Relaxed structures: Ibam SiSe2(110) on F-43m AlP(110)

4 cells of SiSe2(110) on 6 of AlP(110), with [1-10] along [001]; the film is strained by −0.9% and −3.8% in the plane and +1.1% along its normal. The learned potential PET-MAD placed the film on the substrate, for up to three pairs of terminations. DFT then relaxed up to 6 Å on each side of the interface, with the rest of the substrate held and the rest of the film rigid, and the same atoms of each slab alone.

The interface (60 Al, 60 P, 64 Se and 32 Si atoms), relaxed in r2SCAN+rVV10:
216
Lattice="0 10.9272 0 -11.59 0 0 0 0 51.84" pbc="T T F"
P -7.732 1.223 6.591
P -3.868 1.223 6.591
P -0.005 1.223 6.591
P -7.732 6.686 6.591
P -3.868 6.686 6.591
P -0.005 6.686 6.591
Al -9.663 2.326 7.199
Al -5.799 2.326 7.199
Al -1.936 2.326 7.199
Al -9.663 7.79 7.199
Al -5.799 7.79 7.199
Al -1.936 7.79 7.199
Al -7.728 0.003 8.613
Al -3.864 0.003 8.613
Al -0.001 0.003 8.613
Al -7.728 5.467 8.613
Al -3.864 5.467 8.613
Al -0.001 5.467 8.613
P -9.66 4.099 8.708
P -5.797 4.099 8.708
P -1.934 4.099 8.708
P -9.66 9.562 8.708
P -5.797 9.562 8.708
P -1.934 9.562 8.708
P -7.727 1.342 10.607
P -3.863 1.342 10.607
P 0 1.342 10.607
Al -9.657 2.717 10.645
Al -5.794 2.717 10.645
Al -1.93 2.717 10.645
P -7.727 6.806 10.607
P -3.863 6.806 10.607
P 0 6.806 10.607
Al -9.657 8.181 10.645
Al -5.794 8.181 10.645
Al -1.93 8.181 10.645
Al -7.727 0 12.553
Al -3.863 0 12.553
Al 0 0 12.553
P -9.658 4.098 12.553
P -5.795 4.098 12.553
P -1.932 4.098 12.553
Al -7.727 5.464 12.553
Al -3.863 5.464 12.553
Al 0 5.464 12.553
P -9.658 9.561 12.553
P -5.795 9.561 12.553
P -1.932 9.561 12.553
P -7.727 1.366 14.485
P -3.863 1.366 14.485
P 0 1.366 14.485
Al -9.658 2.732 14.485
Al -5.795 2.732 14.485
Al -1.932 2.732 14.485
P -7.727 6.83 14.485
P -3.863 6.83 14.485
P 0 6.83 14.485
Al -9.658 8.195 14.485
Al -5.795 8.195 14.485
Al -1.932 8.195 14.485
Al -7.727 0 16.416
Al -3.863 0 16.416
Al 0 0 16.416
P -9.658 4.098 16.416
P -5.795 4.098 16.416
P -1.932 4.098 16.416
Al -7.727 5.464 16.416
Al -3.863 5.464 16.416
Al 0 5.464 16.416
P -9.658 9.561 16.416
P -5.795 9.561 16.416
P -1.932 9.561 16.416
P -7.727 1.366 18.348
P -3.863 1.366 18.348
P 0 1.366 18.348
Al -9.658 2.732 18.348
Al -5.795 2.732 18.348
Al -1.932 2.732 18.348
P -7.727 6.83 18.348
P -3.863 6.83 18.348
P 0 6.83 18.348
Al -9.658 8.195 18.348
Al -5.795 8.195 18.348
Al -1.932 8.195 18.348
P -9.664 4.078 20.295
P -5.793 4.084 20.286
P -1.931 4.089 20.291
Al -11.586 5.462 20.277
Al -7.732 5.456 20.289
Al -3.865 5.457 20.269
P -9.658 9.547 20.292
P -5.799 9.549 20.286
P -1.93 9.527 20.305
Al -7.729 10.918 20.265
Al -3.851 10.915 20.269
Al -0.011 10.919 20.271
P -7.721 1.387 22.181
P -3.831 1.372 22.217
P -0.035 1.381 22.217
Al -5.775 2.728 22.244
P -11.559 6.844 22.216
P -3.897 6.844 22.194
Al -9.672 2.724 22.263
Al -1.936 2.813 22.305
P -7.737 6.791 22.278
Al -9.631 8.224 22.276
Al -5.831 8.204 22.252
Al -1.935 8.166 22.281
Al -3.851 10.518 23.719
Al -0.028 10.544 23.736
Al -7.727 5.04 23.873
Al -11.536 5.203 23.887
Al -3.917 5.234 23.891
Al -7.713 10.713 23.871
P -5.819 9.445 24.245
P -9.687 3.873 24.3
P -5.758 3.885 24.268
P -1.944 4.103 24.279
P -1.934 9.363 24.319
P -9.635 9.493 24.263
Se -4.313 7.044 26.03
Se -10.924 7.081 26.079
Se -7.599 1.491 26.185
Se -1.521 1.575 26.372
Se -7.642 5.13 26.802
Si -6.135 6.762 27.418
Se -4.479 10.422 27.409
Si -9.097 6.796 27.451
Se -7.591 8.509 27.537
Si -6.004 1.132 27.819
Se -10.449 10.339 27.761
Se -1.79 4.843 27.858
Si -8.946 1.089 28.026
Si -3.093 1.224 27.965
Si -3.236 6.587 28.027
Si -0.376 6.607 28.073
Si -0.237 1.174 28.187
Se -4.625 2.902 28.188
Se -10.307 2.83 28.562
Se -1.828 8.261 28.653
Se -5.04 6.465 29.408
Se -10.164 6.499 29.459
Se -7.356 0.823 29.63
Se -1.797 0.98 29.836
Se -7.506 4.651 31.401
Se -1.711 4.651 31.401
Se -10.403 10.114 31.401
Se -4.608 10.114 31.401
Se -10.404 2.661 32.693
Se -4.609 2.661 32.693
Se -7.506 8.124 32.693
Se -1.711 8.124 32.693
Si -8.95 4.355 33.138
Si -6.059 4.359 33.137
Si -3.155 4.355 33.138
Si -0.264 4.359 33.137
Si -8.957 9.822 33.137
Si -6.053 9.819 33.138
Si -3.162 9.822 33.137
Si -0.258 9.819 33.138
Se -7.504 0.59 33.583
Se -1.708 0.59 33.583
Se -10.401 6.053 33.583
Se -4.606 6.053 33.583
Se -7.504 4.062 34.874
Se -1.709 4.062 34.874
Se -10.402 9.526 34.874
Se -4.606 9.526 34.874
Se -10.403 2.243 36.555
Se -4.608 2.243 36.555
Se -7.506 7.707 36.555
Se -1.711 7.707 36.555
Se -7.506 0.253 37.847
Se -1.711 0.253 37.847
Se -10.404 5.717 37.847
Se -4.609 5.717 37.847
Si -6.053 1.948 38.292
Si -0.258 1.948 38.292
Si -8.957 1.951 38.291
Si -3.162 1.951 38.291
Si -8.95 7.411 38.292
Si -6.059 7.415 38.291
Si -3.155 7.411 38.292
Si -0.264 7.415 38.291
Se -7.504 3.646 38.737
Se -1.708 3.646 38.737
Se -10.401 9.109 38.737
Se -4.606 9.109 38.737
Se -10.402 1.655 40.028
Se -4.606 1.655 40.028
Se -7.504 7.119 40.028
Se -1.709 7.119 40.028
Se -10.412 5.387 41.736
Se -4.617 5.387 41.736
Se -7.515 10.85 41.736
Se -1.72 10.85 41.736
Se -7.516 3.478 43.192
Se -1.721 3.478 43.192
Se -10.414 8.941 43.192
Se -4.619 8.941 43.192
Si -8.968 5.205 43.484
Si -6.063 5.204 43.485
Si -3.173 5.205 43.484
Si -0.268 5.204 43.485
Si -8.961 10.668 43.485
Si -6.071 10.669 43.484
Si -3.166 10.668 43.485
Si -0.276 10.669 43.484
Se -10.412 1.462 43.812
Se -4.617 1.462 43.812
Se -7.515 6.925 43.812
Se -1.72 6.925 43.812
Se -10.411 5.019 45.23
Se -4.616 5.019 45.23
Se -7.514 10.482 45.23
Se -1.719 10.482 45.23

The strained slab of Ibam SiSe2(110) alone (64 Se and 32 Si atoms), relaxed in r2SCAN+rVV10:
96
Lattice="0 10.9272 0 -11.59 0 0 0 0 33.6" pbc="T T F"
Se -7.491 1.317 7.292
Se -1.695 1.317 7.292
Se -10.388 6.78 7.289
Se -4.592 6.781 7.289
Se -7.49 4.873 8.693
Se -1.695 4.872 8.693
Se -10.388 10.336 8.695
Se -4.594 10.335 8.694
Si -8.933 1.127 9.038
Si -6.048 1.127 9.037
Si -3.139 1.127 9.037
Si -0.252 1.127 9.037
Si -8.944 6.592 9.034
Si -6.035 6.592 9.034
Si -3.148 6.592 9.034
Si -0.241 6.592 9.034
Se -7.49 8.316 9.346
Se -1.695 8.317 9.347
Se -10.387 2.851 9.353
Se -4.593 2.851 9.351
Se -7.49 0.942 10.793
Se -1.696 0.942 10.791
Se -10.387 6.407 10.789
Se -4.592 6.408 10.789
Se -7.482 4.706 12.491
Se -1.687 4.706 12.491
Se -10.38 10.17 12.491
Se -4.585 10.17 12.491
Se -10.38 2.716 13.783
Se -4.585 2.716 13.783
Se -7.483 8.179 13.783
Se -1.688 8.179 13.783
Si -8.927 4.41 14.228
Si -6.036 4.414 14.227
Si -3.132 4.41 14.228
Si -0.241 4.414 14.227
Si -8.934 9.877 14.227
Si -6.029 9.874 14.228
Si -3.139 9.877 14.227
Si -0.234 9.874 14.228
Se -7.48 0.645 14.673
Se -1.685 0.645 14.673
Se -10.378 6.108 14.673
Se -4.583 6.108 14.673
Se -7.481 4.118 15.964
Se -1.686 4.118 15.964
Se -10.378 9.581 15.964
Se -4.583 9.581 15.964
Se -10.38 2.299 17.645
Se -4.585 2.299 17.645
Se -7.482 7.762 17.645
Se -1.687 7.762 17.645
Se -7.483 0.308 18.937
Se -1.688 0.308 18.937
Se -10.38 5.772 18.937
Se -4.585 5.772 18.937
Si -8.934 2.006 19.381
Si -6.029 2.003 19.382
Si -3.139 2.006 19.381
Si -0.234 2.003 19.382
Si -8.927 7.466 19.382
Si -6.036 7.47 19.381
Si -3.132 7.466 19.382
Si -0.241 7.47 19.381
Se -7.48 3.701 19.827
Se -1.685 3.701 19.827
Se -10.378 9.164 19.827
Se -4.583 9.164 19.827
Se -10.378 1.71 21.118
Se -4.583 1.71 21.118
Se -7.481 7.174 21.118
Se -1.686 7.174 21.118
Se -10.389 5.442 22.826
Se -4.594 5.442 22.826
Se -7.492 10.905 22.826
Se -1.697 10.905 22.826
Se -7.493 3.533 24.282
Se -1.698 3.533 24.282
Se -10.39 8.997 24.282
Se -4.595 8.997 24.282
Si -8.945 5.26 24.574
Si -6.04 5.259 24.575
Si -3.15 5.26 24.574
Si -0.245 5.259 24.575
Si -8.938 10.723 24.575
Si -6.047 10.724 24.574
Si -3.143 10.723 24.575
Si -0.252 10.724 24.574
Se -10.389 1.517 24.902
Se -4.594 1.517 24.902
Se -7.492 6.98 24.902
Se -1.697 6.98 24.902
Se -10.388 5.074 26.32
Se -4.593 5.074 26.32
Se -7.491 10.537 26.32
Se -1.696 10.537 26.32
